Relaxed point defects in Zr2NiP2 (P63/mmc)

Each is one defect in a periodic cell, named by the atoms that it adds and removes. Nearby atoms may have rearranged, and its site needn't be the most stable one. Unless it was free, the lattice is the bulk crystal's, which may come from another functional.

One interstitial He atom (HeNi6P12Zr12), relaxed in r2SCAN with the lattice free:
31
Lattice="-5.6244 -3.2472 0 5.6244 -3.2473 0 0 0 13.363" pbc="T T T"
He 0.001 -4.319 1.346
Zr -3.643 -2.215 1.503
Zr 3.645 -2.215 1.503
Zr 0.001 -2.032 1.503
Ni 0.001 -6.457 3.365
P -3.749 -4.319 3.373
P 3.751 -4.319 3.373
Ni -1.851 -3.249 3.365
Ni 1.853 -3.249 3.365
P 0.001 -4.319 3.652
Zr -1.882 -5.406 5.27
Zr 1.884 -5.406 5.27
Zr 0.001 -2.144 5.27
P 0.001 -6.476 6.724
P -1.868 -3.24 6.724
P 1.869 -3.24 6.724
Zr -3.749 -4.319 8.177
Zr 0.001 -4.319 8.186
Zr 3.751 -4.319 8.177
Ni 0.001 -6.491 10.007
P -1.874 -5.401 10.028
P 1.875 -5.401 10.028
Ni -1.881 -3.232 10.007
Ni 1.883 -3.232 10.007
P 0.001 -2.154 10.028
Zr 0.001 -4.319 11.813
Zr -3.749 -4.319 11.863
Zr 3.751 -4.319 11.863
P 0.001 -6.459 13.341
P -1.853 -3.248 13.341
P 1.855 -3.248 13.341
